Relaxed structures from a DFT study of CpH adsorbed on bare NiAl(110)

They can include metastable forms and reference structures, such as a clean host or a free molecule. Learned potentials proposed many of the starting structures, and made any amorphous part.

A slab (Al32C5H6Ni32), relaxed in r2SCAN+rVV10 with the first 32 atoms held:
75
Lattice="11.4299 0 0 -5.7149 8.0822 0 0 0 27" pbc="T T F"
Al 1.429 0 5
Al 4.286 0 5
Al 7.144 0 5
Al 10.001 0 5
Ni 0 2.021 5
Ni 2.857 2.021 5
Ni 5.715 2.021 5
Ni 8.572 2.021 5
Al -1.429 4.041 5
Al 1.429 4.041 5
Al 4.286 4.041 5
Al 7.144 4.041 5
Ni -2.857 6.062 5
Ni 0 6.062 5
Ni 2.857 6.062 5
Ni 5.715 6.062 5
Ni 0 0 7.021
Ni 2.857 0 7.021
Ni 5.715 0 7.021
Ni 8.572 0 7.021
Al -1.429 2.021 7.021
Al 1.429 2.021 7.021
Al 4.286 2.021 7.021
Al 7.144 2.021 7.021
Ni -2.857 4.041 7.021
Ni 0 4.041 7.021
Ni 2.857 4.041 7.021
Ni 5.715 4.041 7.021
Al -4.286 6.062 7.021
Al -1.429 6.062 7.021
Al 1.429 6.062 7.021
Al 4.286 6.062 7.021
Al 7.147 0 9.014
Ni 2.871 2.016 8.999
Ni 5.705 2.016 8.998
Al 4.285 4.038 9.023
Ni -2.868 6.037 9.024
Ni 0.006 6.051 9.004
Ni 2.857 6.053 9.01
Ni 5.708 6.055 9.004
Al -4.287 8.079 9.012
Al -1.429 8.074 9.015
Al 4.284 8.079 9.028
Ni 0.002 2.049 9.073
Ni 8.578 2.046 9.057
Al -1.425 4.038 9.116
Al 1.415 4.037 9.09
Al 7.155 4.037 9.089
Ni 2.914 4.024 10.95
Ni 5.654 4.029 10.947
Ni -2.851 8.062 10.91
Ni 0.007 8.056 10.919
Ni 2.837 8.061 10.934
Ni 5.724 8.059 10.924
Al -1.435 6.086 11.034
Al 9.999 1.944 11.085
Al 1.5 1.964 11.083
Al 7.098 1.993 11.078
Al 1.437 6.042 11.099
Al 7.111 6.073 11.095
Al 4.291 1.986 11.152
Ni 0.043 3.963 11.222
Ni 8.548 4.064 11.203
Al 4.286 6.065 11.156
C -0.796 3.149 13.034
C -2.275 3.322 13.051
C -0.184 4.447 13.181
C -2.561 4.723 13.151
H -1.141 6.452 13.342
H -0.342 2.254 13.448
H 8.519 2.555 13.477
H -3.497 5.044 13.594
C -1.278 5.4 13.628
H 0.788 4.52 13.654
H -1.303 5.405 14.73

A slab (Al32C5H6Ni32), relaxed in r2SCAN+rVV10 with the first 32 atoms held:
75
Lattice="11.4299 0 0 -5.7149 8.0822 0 0 0 27" pbc="T T F"
Al 1.429 0 5
Al 4.286 0 5
Al 7.144 0 5
Al 10.001 0 5
Ni 0 2.021 5
Ni 2.857 2.021 5
Ni 5.715 2.021 5
Ni 8.572 2.021 5
Al -1.429 4.041 5
Al 1.429 4.041 5
Al 4.286 4.041 5
Al 7.144 4.041 5
Ni -2.857 6.062 5
Ni 0 6.062 5
Ni 2.857 6.062 5
Ni 5.715 6.062 5
Ni 0 0 7.021
Ni 2.857 0 7.021
Ni 5.715 0 7.021
Ni 8.572 0 7.021
Al -1.429 2.021 7.021
Al 1.429 2.021 7.021
Al 4.286 2.021 7.021
Al 7.144 2.021 7.021
Ni -2.857 4.041 7.021
Ni 0 4.041 7.021
Ni 2.857 4.041 7.021
Ni 5.715 4.041 7.021
Al -4.286 6.062 7.021
Al -1.429 6.062 7.021
Al 1.429 6.062 7.021
Al 4.286 6.062 7.021
Al 7.142 0.001 9.04
Al 10.003 0 9.038
Ni 0.002 2.02 9.009
Ni 2.858 2.016 9.009
Ni 5.713 2.02 9.01
Ni 8.572 2.019 9.014
Al -1.43 4.042 9.04
Al 1.429 4.04 9.038
Al 4.286 4.039 9.039
Al 7.144 4.041 9.04
Ni -2.858 6.061 9.015
Ni 0.006 6.062 9.021
Ni 2.856 6.06 9.027
Ni 5.71 6.061 9.018
Al -4.286 8.08 9.043
Al -1.43 8.08 9.04
Ni 2.858 0 10.949
Ni 5.713 -0.001 10.944
Ni 8.575 0.006 10.937
Ni 11.427 -0.001 10.948
Ni -2.858 4.042 10.948
Ni 0.004 4.044 10.941
Ni 2.855 4.045 10.937
Ni 5.712 4.044 10.943
Al -1.424 2.026 11.131
Al 1.429 2.02 11.134
Al 4.286 2.021 11.135
Al 7.138 2.025 11.13
Al -1.431 6.061 11.135
Al 7.142 6.061 11.138
Al 1.427 6.069 11.183
Al 4.287 6.063 11.168
H 8.642 0.161 13.64
H 1.169 4.564 14.082
H 3.84 4.291 14.206
C 1.868 5.384 14.184
C 3.316 5.235 14.259
C 1.551 6.698 14.271
H 0.559 7.127 14.262
C 3.88 6.457 14.399
C 2.805 7.492 14.436
H 4.935 6.675 14.492
H 2.807 8.057 15.378

A slab (Al32C5H6Ni32), relaxed in r2SCAN+rVV10 with the first 32 atoms held:
75
Lattice="11.4299 0 0 -5.7149 8.0822 0 0 0 27" pbc="T T F"
Al 1.429 0 5
Al 4.286 0 5
Al 7.144 0 5
Al 10.001 0 5
Ni 0 2.021 5
Ni 2.857 2.021 5
Ni 5.715 2.021 5
Ni 8.572 2.021 5
Al -1.429 4.041 5
Al 1.429 4.041 5
Al 4.286 4.041 5
Al 7.144 4.041 5
Ni -2.857 6.062 5
Ni 0 6.062 5
Ni 2.857 6.062 5
Ni 5.715 6.062 5
Ni 0 0 7.021
Ni 2.857 0 7.021
Ni 5.715 0 7.021
Ni 8.572 0 7.021
Al -1.429 2.021 7.021
Al 1.429 2.021 7.021
Al 4.286 2.021 7.021
Al 7.144 2.021 7.021
Ni -2.857 4.041 7.021
Ni 0 4.041 7.021
Ni 2.857 4.041 7.021
Ni 5.715 4.041 7.021
Al -4.286 6.062 7.021
Al -1.429 6.062 7.021
Al 1.429 6.062 7.021
Al 4.286 6.062 7.021
Al 1.423 0.017 9.027
Al 4.278 0.013 8.998
Al 10.011 0.005 9
Ni -0.005 2.033 9.013
Ni 2.843 2.033 8.999
Al 1.43 4.051 9.029
Ni 5.711 6.045 9.038
Ni 0.005 6.062 8.99
Ni 2.871 6.058 9.008
Al 1.436 8.076 9.035
Ni 5.743 2.04 9.08
Ni 8.559 2.031 9.071
Al -1.446 4.046 9.069
Al 4.293 4.042 9.059
Al 7.157 4.041 9.093
Ni -2.859 6.044 9.056
Ni -0.021 0.035 10.938
Ni 2.87 0.038 10.928
Ni 5.663 0.004 10.894
Ni 8.639 0.003 10.903
Ni 0.035 4.078 10.94
Ni 2.821 4.064 10.949
Al 1.418 2.035 11.149
Al 4.238 2.046 11.073
Al -1.405 2.055 11.095
Ni 5.719 4.101 11.081
Al -1.378 6.127 11.08
Al 1.441 6.105 11.128
Al 4.268 6.091 11.126
Al -4.291 6.183 11.063
Al 7.141 1.905 11.196
Ni -2.813 4.158 11.161
C 7.383 4.632 12.943
C 6.245 3.713 13.026
C 6.838 2.357 13.192
C 8.617 3.921 13.179
H 7.269 5.673 13.259
H 8.922 1.768 13.633
H 5.365 4.021 13.582
H -1.962 4.453 13.588
H 6.208 1.613 13.673
C 8.22 2.59 13.798
H 8.142 2.739 14.889

A slab (Al32C5H6Ni32), relaxed in r2SCAN+rVV10 with the first 32 atoms held:
75
Lattice="11.4299 0 0 -5.7149 8.0822 0 0 0 27" pbc="T T F"
Al 1.429 0 5
Al 4.286 0 5
Al 7.144 0 5
Al 10.001 0 5
Ni 0 2.021 5
Ni 2.857 2.021 5
Ni 5.715 2.021 5
Ni 8.572 2.021 5
Al -1.429 4.041 5
Al 1.429 4.041 5
Al 4.286 4.041 5
Al 7.144 4.041 5
Ni -2.857 6.062 5
Ni 0 6.062 5
Ni 2.857 6.062 5
Ni 5.715 6.062 5
Ni 0 0 7.021
Ni 2.857 0 7.021
Ni 5.715 0 7.021
Ni 8.572 0 7.021
Al -1.429 2.021 7.021
Al 1.429 2.021 7.021
Al 4.286 2.021 7.021
Al 7.144 2.021 7.021
Ni -2.857 4.041 7.021
Ni 0 4.041 7.021
Ni 2.857 4.041 7.021
Ni 5.715 4.041 7.021
Al -4.286 6.062 7.021
Al -1.429 6.062 7.021
Al 1.429 6.062 7.021
Al 4.286 6.062 7.021
Al 1.425 0.007 9.03
Al 4.292 0.008 9.028
Al 7.138 0.003 9.025
Al 10.003 0.002 9.034
Ni -0.008 2.033 9.001
Ni 5.722 2.032 9.007
Ni 8.572 2.015 9.012
Al -1.439 4.045 9.03
Al 7.162 4.044 9.019
Ni -2.853 6.075 9.007
Ni -0.014 6.058 8.997
Ni 5.718 6.056 9.01
Ni 2.868 2.035 9.06
Al 1.455 4.047 9.096
Al 4.26 4.045 9.099
Ni 2.858 6.056 9.051
Ni 2.861 0.024 10.927
Ni 5.71 0.014 10.936
Ni 8.572 0.001 10.932
Ni 5.795 4.047 10.911
Ni -0.061 4.055 10.932
Ni 11.426 0.003 10.952
Ni -2.858 4.051 10.951
Al 1.395 2.018 11.066
Al 4.34 2.006 11.133
Al 7.159 2.012 11.138
Al 9.992 2.019 11.143
Al -4.267 6.088 11.124
Al -1.438 6.086 11.149
Al 1.367 6.109 11.063
Al 4.3 6.081 11.107
Ni 2.858 4.087 11.283
C 2.477 3.599 13.301
C 3.386 4.702 13.263
H 5.614 4.515 13.406
H 1.414 3.712 13.474
H 3.03 5.698 13.507
H 2.787 1.429 13.836
C 3.217 2.419 13.752
C 4.685 4.228 13.908
C 4.498 2.752 14.033
H 5.273 2.069 14.353
H 4.733 4.671 14.915

A slab (Al32C5H6Ni32), relaxed in rev-vdW-DF2 with the first 32 atoms held:
75
Lattice="11.5225 0 0 -5.7612 8.1476 0 0 0 27.2187" pbc="T T F"
Al 1.441 0 5.04
Al 4.321 0 5.04
Al 7.202 0 5.04
Al 10.082 0 5.04
Ni 0 2.037 5.04
Ni 2.88 2.037 5.04
Ni 5.761 2.037 5.04
Ni 8.641 2.037 5.04
Al -1.441 4.074 5.04
Al 1.441 4.074 5.04
Al 4.321 4.074 5.04
Al 7.202 4.074 5.04
Ni -2.88 6.111 5.04
Ni 0 6.111 5.04
Ni 2.88 6.111 5.04
Ni 5.761 6.111 5.04
Ni 0 0 7.078
Ni 2.88 0 7.078
Ni 5.761 0 7.078
Ni 8.641 0 7.078
Al -1.441 2.037 7.078
Al 1.441 2.037 7.078
Al 4.321 2.037 7.078
Al 7.202 2.037 7.078
Ni -2.88 4.074 7.078
Ni 0 4.074 7.078
Ni 2.88 4.074 7.078
Ni 5.761 4.074 7.078
Al -4.321 6.111 7.078
Al -1.441 6.111 7.078
Al 1.441 6.111 7.078
Al 4.321 6.111 7.078
Al 7.205 -0.001 9.089
Ni 2.89 2.033 9.069
Ni 5.753 2.035 9.066
Ni 0.002 2.069 9.143
Ni 8.646 2.066 9.129
Al 4.32 4.07 9.099
Ni -2.89 6.091 9.082
Ni 0.006 6.097 9.068
Ni 2.878 6.099 9.079
Ni 5.761 6.102 9.076
Al -4.322 8.145 9.088
Al -1.44 8.145 9.089
Al 4.32 8.138 9.101
Al -1.439 4.071 9.199
Al 1.422 4.07 9.171
Al 7.219 4.071 9.173
Ni 2.937 4.058 11.044
Ni 5.701 4.058 11.042
Ni -2.874 8.124 11.004
Ni 0.003 8.122 11.011
Ni 2.86 8.12 11.025
Ni 5.773 8.119 11.017
Al -1.443 6.129 11.112
Al 1.508 1.983 11.184
Al 7.149 2.003 11.176
Al 10.081 1.951 11.164
Al 1.447 6.091 11.201
Al 7.179 6.112 11.201
Al 4.322 2.002 11.256
Ni 0.03 4.008 11.328
Ni 8.623 4.072 11.324
Al 4.323 6.111 11.259
C -0.762 3.182 13.178
C -2.247 3.289 13.19
C -0.21 4.504 13.318
C -2.603 4.672 13.309
H -1.267 6.476 13.456
H -0.261 2.29 13.56
H 8.661 2.472 13.575
H 7.96 4.952 13.748
H 0.774 4.633 13.773
C -1.348 5.415 13.761
H -1.356 5.438 14.873

A slab (Al32C5H6Ni32), relaxed in vdW-DF2 with the first 32 atoms held:
75
Lattice="11.7522 0 0 -5.8761 8.3101 0 0 0 27.7614" pbc="T T F"
Al 1.469 0 5.141
Al 4.407 0 5.141
Al 7.346 0 5.141
Al 10.283 0 5.141
Ni 0 2.078 5.141
Ni 2.938 2.078 5.141
Ni 5.876 2.078 5.141
Ni 8.814 2.078 5.141
Al -1.469 4.155 5.141
Al 1.469 4.155 5.141
Al 4.407 4.155 5.141
Al 7.346 4.155 5.141
Ni -2.938 6.233 5.141
Ni 0 6.233 5.141
Ni 2.938 6.233 5.141
Ni 5.876 6.233 5.141
Ni 0 0 7.219
Ni 2.938 0 7.219
Ni 5.876 0 7.219
Ni 8.814 0 7.219
Al -1.469 2.078 7.219
Al 1.469 2.078 7.219
Al 4.407 2.078 7.219
Al 7.346 2.078 7.219
Ni -2.938 4.155 7.219
Ni 0 4.155 7.219
Ni 2.938 4.155 7.219
Ni 5.876 4.155 7.219
Al -4.407 6.233 7.219
Al -1.469 6.233 7.219
Al 1.469 6.233 7.219
Al 4.407 6.233 7.219
Ni 0 2.076 9.252
Ni 2.939 2.076 9.253
Ni 5.874 2.076 9.25
Ni 8.815 2.075 9.253
Al -1.47 4.154 9.311
Al 1.471 4.154 9.31
Al 4.407 4.154 9.313
Al 7.344 4.154 9.312
Ni -2.939 6.231 9.254
Ni 0 6.231 9.251
Ni 2.938 6.231 9.252
Ni 5.876 6.231 9.251
Al -4.406 8.308 9.311
Al -1.469 8.308 9.313
Al 1.468 8.309 9.311
Al 4.408 8.308 9.312
Ni 8.814 0.001 11.278
Ni -2.937 4.155 11.279
Ni 0.001 4.155 11.274
Ni 2.938 4.154 11.282
Ni 5.875 4.154 11.281
Ni -5.876 8.309 11.278
Ni -2.939 8.308 11.283
Ni 0 8.308 11.283
Al -1.465 2.075 11.491
Al 1.471 2.076 11.466
Al 4.407 2.076 11.476
Al 7.341 2.076 11.459
Al -1.469 6.232 11.472
Al 1.47 6.233 11.471
Al 4.408 6.233 11.476
Al 7.342 6.232 11.475
H -0.12 4.271 14.371
H 8.998 1.173 14.911
H -0.155 1.639 15.001
C 9.472 2.14 15.009
C -0.945 2.375 15.05
C 8.747 3.415 15.12
H 7.67 3.51 15.107
C -0.71 3.862 15.203
C -2.113 4.429 15.233
H -2.337 5.481 15.329
H -0.149 4.098 16.117
